Relaxed structures: amorphous Ge32Te51.7S16.3

A learned potential made each cell by melting and quenching, and set its density. DFT then relaxed only the atoms.

A cell of the glass (Ge26S13Te42), relaxed in r2SCAN-D3:
81
Lattice="13.8582 0 0 0 13.8582 0 0 0 13.8582" pbc="T T T"
Ge 3.783 7.345 0.32
Te 10.412 13.484 0.33
S 11.852 9.788 0.382
Ge 3.675 11.367 0.598
Ge 12.579 6.111 0.975
Ge 4.256 0.824 1.133
Ge 9.075 4.991 1.173
Te 8.498 11.675 1.207
S 5.977 2.13 1.654
S 11.17 4.615 1.918
Ge 5.243 4.286 1.979
Ge 10.437 10.222 2.113
Ge 1.42 9.062 2.165
S 1.731 3.808 2.824
Ge 11.153 13.537 2.819
Te 13.601 0.683 2.874
Te 3.628 7.49 2.915
S 3.197 0.188 2.985
Ge 3.49 11.802 3.039
Te 13.386 7.402 3.051
Te 7.499 4.971 3.211
Te 9.459 8.193 3.387
S 11.716 11.448 3.48
Ge 3.526 4.884 3.883
Te 9.068 0.578 4.079
Te 5.818 11.408 4.089
Ge 0.505 2.77 4.332
Te 1.517 10.753 4.271
Te 13.167 4.647 5.788
Te 6.646 8.095 5.808
S 1.547 1.542 5.872
Ge 10.412 8.232 5.866
Te 10.466 1.811 6.059
Te 13.041 8.388 6.174
Te 4.96 2.796 6.356
Te 9.881 5.729 6.57
Ge 4.964 11.5 6.569
Te 1.824 5.602 6.752
Te 4.363 8.984 7.065
Te 13.312 12.634 7.136
Ge 2.533 3.078 7.166
S 3.148 12.563 7.254
Te 7.057 12.813 7.354
Ge 7.558 6.337 7.495
Te 9.715 10.251 7.692
Ge 12.39 10.293 7.763
Ge 5.986 4.475 8.044
Te 10.899 13.737 7.96
Te 12.755 3.57 8.55
Te 4.112 6.105 9.021
Ge 1.381 2.988 9.346
Te 1.709 9.206 9.435
Ge 2.81 11.825 9.501
S 7.767 6.896 9.68
Ge 6.152 13.097 9.75
Te 7.145 2.994 9.809
Ge 9.424 8.394 9.791
Ge 13.136 9.874 10.042
Te 1.406 0.542 10.306
Te 4.889 1.472 10.257
S 4.953 11.323 10.313
Ge 9.712 11.521 10.338
Te 11.896 7.548 10.817
Te 2.907 4.432 10.877
Te 11.812 2.029 11.091
Te 8.269 13.506 11.228
Te 12.166 11.901 11.343
S 8.711 9.762 11.377
Te 10.279 4.269 11.621
Ge 1.299 0.61 12.946
Te 1.446 7.571 12.95
Te 8.383 3.178 13.295
Te 0.495 5.013 13.282
Te 5.009 9.458 13.328
Te 5.337 5.432 13.408
Ge 11.274 7.774 13.502
Te 1.229 11.927 13.604
Te 12.916 1.832 13.736
S 2.842 2.015 13.727
Te 8.745 7.248 13.692
S 5.115 12.995 13.851

A cell of the glass (Ge25S13Te41), relaxed in r2SCAN-D3:
79
Lattice="13.7451 0 0 0 13.7451 0 0 0 13.7451" pbc="T T T"
Ge 12.705 9.004 0.133
S 1.176 9.361 0.108
Te 11.297 0.742 0.541
Te 6.479 13.645 0.454
Te 11.54 3.704 0.622
Te 11.65 11.411 0.659
Te 9.171 7.681 0.888
Te 3.656 2.269 1.171
Te 11.765 6.833 1.332
Te 1.344 5.67 1.487
S 5.405 5.854 1.698
Te 7.584 11.427 1.901
Ge 3.632 4.633 2.344
Te 0.45 12.601 2.438
Ge 5.818 1.324 2.504
Te 3.823 9.917 2.597
Te 7.504 3.241 3.123
Ge 11.599 3.328 3.239
Te 8.065 8.661 3.41
Te 10.753 0.862 3.582
Ge 5.634 11.502 3.632
S 0.224 9.029 3.761
Ge 1.656 10.763 3.796
Te 9.966 5.261 4.119
Ge 1.274 7.06 4.107
S 13.582 3.684 4.185
Te 4.515 0.002 4.312
Te 10.454 10.034 4.563
Ge 13.148 0.009 4.734
Te 3.817 7.252 4.663
Te 3.558 4.448 4.919
Ge 12.989 5.768 5.088
Te 6.364 10.055 5.69
S 12.12 11.873 5.754
Te 7.042 3.144 5.899
Te 2.416 11.42 6.164
Te 8.207 13.6 6.197
Ge 8.772 11.098 6.27
Ge 9.443 4.028 6.351
S 11.03 2.494 6.686
Ge 13.713 11.417 7.417
Te 0.104 5.521 7.671
Te 13.394 8.656 7.669
Te 2.598 0.926 7.915
Te 6.636 7.55 7.855
Ge 12.808 3.108 8.026
S 9.364 5.389 8.12
Te 13.656 0.487 8.163
S 9.244 10.355 8.321
Te 4.501 4.386 8.436
Ge 9.577 0.477 8.477
Te 4.065 8.291 8.494
Te 5.674 12.353 8.873
S 7.888 2.051 9.069
Ge 8.303 12.111 9.46
Ge 9.121 3.76 9.699
Ge 3.245 2.641 9.828
Ge 5.565 6.313 10.01
Ge 4.24 10.501 9.96
Ge 0.414 8.916 10.127
Te 1.671 11.265 10.436
Te 11.598 3.218 10.46
S 11.724 12.458 10.499
Te 1.342 6.608 11.054
S 4.673 1.503 11.201
Te 1.225 3.202 11.425
Te 11.76 8.758 11.395
S 8.411 11.246 11.614
Ge 12.231 0.581 11.734
Te 8.194 5.17 11.692
Te 1.143 0.486 11.969
Ge 10.607 11.163 11.964
S 4.292 4.958 12.145
Te 4.365 10.255 12.536
Ge 5.153 2.984 12.789
Te 6.442 8.491 12.805
Te 7.739 2.847 13.232
Ge 2.206 7.411 13.409
Ge 4.67 6.723 13.549

A cell of the glass (Ge26S13Te41), relaxed in r2SCAN-D3:
80
Lattice="13.792 0 0 0 13.792 0 0 0 13.792" pbc="T T T"
Te 6.377 13.174 0.011
Te 5.622 4.031 0.485
Ge 4.22 11.614 0.581
Te 12.07 6.894 0.799
Ge 5.747 9.598 0.996
Te 9.645 10.262 1.293
Te 9.479 3.393 1.489
S 2.351 5.138 1.463
S 5.246 7.429 1.53
Ge 11.905 4.428 1.572
Ge 2.993 7.239 1.615
Te 0.95 11.295 2.26
Te 2.316 1.749 2.544
Ge 10.557 8.085 2.509
S 9.02 13.442 2.635
Te 12.331 0.452 2.707
Ge 3.272 12.501 2.909
Ge 6.704 13.418 2.866
Te 7.014 10.475 3.179
Ge 10.01 1.539 3.252
Te 6.363 2.681 3.611
S 12.811 4.318 3.617
Ge 13.781 2.308 3.704
Te 8.604 6.946 3.781
Te 2.457 7.612 4.102
Ge 0.85 9.616 4.203
Te 11.842 9.626 4.252
Ge 3.917 2.297 4.551
Te 4.593 10.546 4.69
S 3.492 4.378 5.245
S 9.757 2.04 5.478
Ge 7.57 1.692 5.739
S 7.448 13.2 5.665
Te 10.245 6.098 5.777
Ge 0.896 12.593 5.942
S 12.292 12.446 6.004
Te 0.224 2.069 6.236
S 1.259 10.231 6.257
Ge 5.403 12.528 6.307
Te 8.915 10.475 6.357
Te 0.462 6.456 6.538
Ge 10.727 8.61 6.507
Ge 1.699 4.173 6.589
Te 3.819 0.754 6.694
Te 6.543 2.658 7.852
Te 3.725 7.415 8.222
Ge 12.341 11.998 8.156
Te 12.469 5.363 8.354
Te 7.854 7.555 8.721
Te 12.191 9.229 8.673
Ge 7.692 10.22 8.663
Te 5.399 11.507 8.688
Te 0.98 12.735 8.688
Te 8.892 4.004 8.811
Te 2.424 3.521 8.961
Te 10.27 13.357 9.058
Ge 13.688 3.371 9.84
Ge 5.653 6.976 9.885
Te 1.817 7.559 10.198
S 5.432 4.808 10.417
Te 9.105 11.468 10.592
Ge 10.508 8.674 10.816
Ge 7.489 4.026 10.976
Te 10.891 5.8 11.045
S 7.119 1.845 11.405
Te 13.384 0.025 11.609
S 5.309 8.26 11.687
Te 0.454 5.026 12.023
Te 12.796 9.678 12.043
Te 2.993 11.658 12.082
Te 3.037 1.882 12.195
Ge 3.382 7.176 12.275
Te 8.646 5.54 12.711
Ge 5.549 1.78 13.004
Ge 3.158 4.693 13.142
Te 11.891 12.06 13.112
Te 7.88 9.147 13.276
Ge 1.606 13.543 13.353
Te 13.237 2.988 13.65
S 2.264 8.518 13.739

A cell of the glass (Ge25S13Te41), relaxed in r2SCAN-D3:
79
Lattice="13.7451 0 0 0 13.7451 0 0 0 13.7451" pbc="T T T"
Te 12.37 4.834 0.152
S 9.521 1.957 0.284
S 8.518 5.446 0.324
S 12.927 1.111 0.735
S 5.933 2.904 0.665
Te 10.263 8.772 0.738
Te 2.43 6.148 0.759
Te 4.317 13.269 0.878
Ge 12.452 12.678 0.965
Ge 10.1 4.033 1.144
Te 5.776 8.89 1.172
S 10.349 12.321 1.596
Ge 8.913 0.304 2.017
Te 13.396 9.201 2.308
Te 0.604 11.813 2.421
Ge 2.206 6.685 3.276
Ge 5.519 13.473 3.294
Te 13.448 5.917 3.555
Te 2.986 9.202 3.608
Te 2.074 1.238 3.728
Te 10.107 4.086 3.726
Te 7.392 11.715 3.74
Te 6.367 2.186 3.753
Ge 9.999 1.48 4.003
Te 6.715 6.821 4.019
Te 8.989 8.403 4.129
S 12.056 0.632 4.399
Te 3.887 5.05 4.418
Te 3.487 12.868 4.79
S 11.406 10.606 5.136
Ge 4.957 8.486 5.158
Te 2.194 3.145 5.698
Ge 12.74 7.221 5.732
Ge 11.701 12.704 5.841
Ge 13.414 9.722 5.932
Te 6.097 10.72 5.989
Te 10.16 6.991 6.216
Ge 9.198 1.39 6.352
Te 6.596 1.537 6.414
Te 0.33 12.545 6.942
Te 3.493 7.465 7.098
S 9.933 13.163 7.16
S 13.548 5.846 7.308
Te 0.108 1.519 7.675
Te 10.449 3.255 7.797
Te 6.595 5.624 7.911
Te 3.121 10.128 8.066
Te 3.524 13.492 8.441
Te 12.512 9.369 8.56
Ge 8.631 4.631 9.086
Te 6.769 8.762 9.104
Ge 12.861 6.715 9.332
Te 6.061 13.31 9.388
Ge 1.92 1.519 9.601
Te 2.414 4.102 9.659
Ge 1.106 9.7 9.719
Ge 5.317 3.833 9.906
Te 9.884 6.495 10.456
Ge 6.13 10.911 10.461
Te 1.541 7.314 10.645
Te 8.04 2.759 10.931
Ge 7.572 7.494 11.221
Te 0.99 11.868 11.184
S 4.424 1.933 11.49
Te 11.825 3.665 11.484
S 11.062 13.487 11.481
S 1.091 1.288 11.647
S 4.249 10.661 11.683
Te 5.485 5.907 11.881
Te 11.305 9.464 11.997
Ge 2.506 3.061 12.341
Ge 12.395 11.844 12.367
Te 7.804 11.482 12.553
Ge 11.509 1.463 12.806
Ge 6.021 1.064 12.923
Ge 7.085 4.144 12.988
Ge 7.9 8.906 13.327
Te 0.736 8.212 13.642
Ge 5.37 11.064 13.583

A cell of the glass (Ge26S13Te42), relaxed in r2SCAN-D3:
81
Lattice="13.8582 0 0 0 13.8582 0 0 0 13.8582" pbc="T T T"
Ge 3.004 8.51 0.239
Ge 2.081 3.746 0.311
Ge 9.571 9.726 0.369
Te 2.073 11.328 0.444
S 7.762 8.46 0.696
Ge 6.171 9.947 1.137
Te 13.257 11.27 1.187
Ge 13.021 8.654 1.433
Te 1.323 7.213 1.958
S 4.59 8.62 2.067
Ge 5.344 13.138 2.082
Te 10.05 2.963 2.293
S 6.932 11.575 2.393
Ge 12.834 3.467 2.549
Te 6.139 4.784 2.49
Te 13.294 0.695 2.563
Ge 10.621 0.24 2.749
Te 10.087 6.076 2.729
Te 10.162 10.905 2.717
Te 2.339 3.374 2.871
Ge 3.646 5.761 3.006
Te 3.038 12.273 2.975
Te 11.392 8.486 3.585
Te 6.246 1.112 3.699
Ge 3.31 9.234 4.166
S 7.522 8.144 4.573
Ge 8.583 6.257 4.932
Te 13.637 11.385 4.904
Ge 10.326 3.108 5.028
Te 6.9 4.277 5.059
S 5.252 10.114 5.127
Ge 13.426 0.34 5.292
Te 12.955 4.138 5.255
Te 10.661 0.437 5.491
Te 3.724 6.699 5.483
Te 7.023 13.322 5.761
Ge 4.548 12.188 6.051
Ge 6.024 8.22 6.367
Te 10.598 10.767 6.393
Te 1.931 2.926 6.676
Te 10.142 6.718 7.059
Ge 0.48 11.25 7.372
Te 4.436 2.112 7.616
Ge 11.462 4.223 7.567
S 1.532 9.285 7.721
S 1.623 13.141 7.674
Te 8.326 10.956 7.979
S 4.782 11.342 8.236
Te 7.971 2.524 8.33
Ge 12.119 11.27 8.448
Te 13.286 5.934 8.653
Ge 1.01 3.943 8.915
Te 6.743 4.809 9.1
Ge 3.196 12.546 9.153
Ge 8.864 6.289 9.401
S 11.436 13.013 9.63
Te 13.455 1.895 9.663
Te 11.786 9.139 9.928
Ge 2.123 9.224 9.884
S 3.941 7.871 9.977
Te 4.024 0.97 10.067
Ge 9.285 9.795 10.121
S 2.667 4.292 10.393
S 7.984 8.031 10.562
S 2.162 11.29 10.745
Te 9.117 1.545 10.815
Te 10.681 5.153 10.964
Ge 2.778 6.359 11.2
Te 0.683 7.855 11.619
Ge 11.945 12.117 11.764
Ge 13.502 2.103 12.249
Te 9.181 11.481 12.267
Te 7.459 2.705 12.552
Te 5.202 10.877 12.752
Te 8.869 5.129 13
Te 11.472 0.679 13.083
Te 1.924 1.303 13.256
Te 5.551 13.556 13.346
Te 13.514 4.522 13.359
Te 3.984 5.548 13.378
Te 11.264 7.908 13.481

A cell of the glass (Ge25S13Te41), relaxed in r2SCAN-D3:
79
Lattice="13.7451 0 0 0 13.7451 0 0 0 13.7451" pbc="T T T"
Ge 12.405 4.968 0.627
Ge 4.546 6.374 1.018
Ge 10.699 6.644 1.224
Te 6.388 1.452 1.434
Te 1.75 1.879 1.392
Te 2.032 6.974 1.416
S 9.218 12.307 1.45
Ge 11.052 1.778 1.855
Ge 6.676 10.221 1.886
Te 8.707 5.197 2.25
Te 12.357 10.199 2.229
Te 3.337 12.601 2.638
Ge 7.874 13.555 2.74
Te 12.725 13.551 2.745
Ge 9.899 10.714 2.919
S 8.416 9.075 2.958
Te 12.403 3.917 3.056
Te 12.225 7.552 3.136
Ge 1.436 3.648 3.4
Te 2.674 10.055 3.426
Te 5.083 6.471 3.557
Ge 5.14 9.071 3.594
Te 9.381 1.505 4.071
S 6.875 12.218 4.225
Ge 4.85 13.105 4.729
Ge 11.076 13.344 4.747
Te 8.844 5.951 4.933
S 5.746 3.302 4.977
Te 1.279 1.508 5.071
S 9.967 11.45 5.05
Te 1.273 8.635 6.026
Ge 5.404 1.42 6.064
Te 5.878 9.34 6.125
Ge 5.572 5.224 6.341
Te 10.268 4.139 6.407
S 3.035 4.888 6.414
Te 13.546 10.929 6.399
S 11.978 0.094 6.713
Te 4.313 11.506 6.731
Ge 2.357 2.772 6.973
Te 7.552 0.484 7.237
Te 13.527 6.799 7.49
Ge 8.433 2.874 7.83
S 4.067 1.63 7.862
Ge 1.839 5.491 8.32
Ge 10.351 13.345 8.393
Te 9.835 10.727 8.608
S 0.999 3.419 8.67
Ge 8.405 6.806 8.652
Te 6.64 4.461 8.832
Ge 0.15 11.367 8.946
Te 12.799 13.701 9.717
S 10.373 6.27 9.81
Te 3.285 8.872 9.822
Te 9.84 2.235 9.909
Te 2.483 11.987 9.861
Te 3.606 6.101 10.095
S 13.04 9.748 10.203
S 7.289 7.986 10.332
Te 6.459 0.858 11.128
Te 2.524 1.983 11.118
Ge 9.928 4.579 11.13
Ge 1.087 8.841 11.242
Te 9.236 11.446 11.185
Te 13.644 6.535 11.271
Te 6.499 11.834 11.27
Ge 8.047 7.362 12.306
Te 11.911 3.366 12.398
Ge 1.563 12.316 12.365
Te 12.682 12.973 12.361
Te 3.811 0.041 12.638
S 8.222 5.122 12.55
Te 8.222 1.565 13.117
Te 10.165 8.542 13.239
Ge 2.342 3.524 13.25
Te 4.864 4.265 13.321
Ge 0.855 5.504 13.438
Te 1.695 9.98 13.523
Te 5.885 8.338 13.588
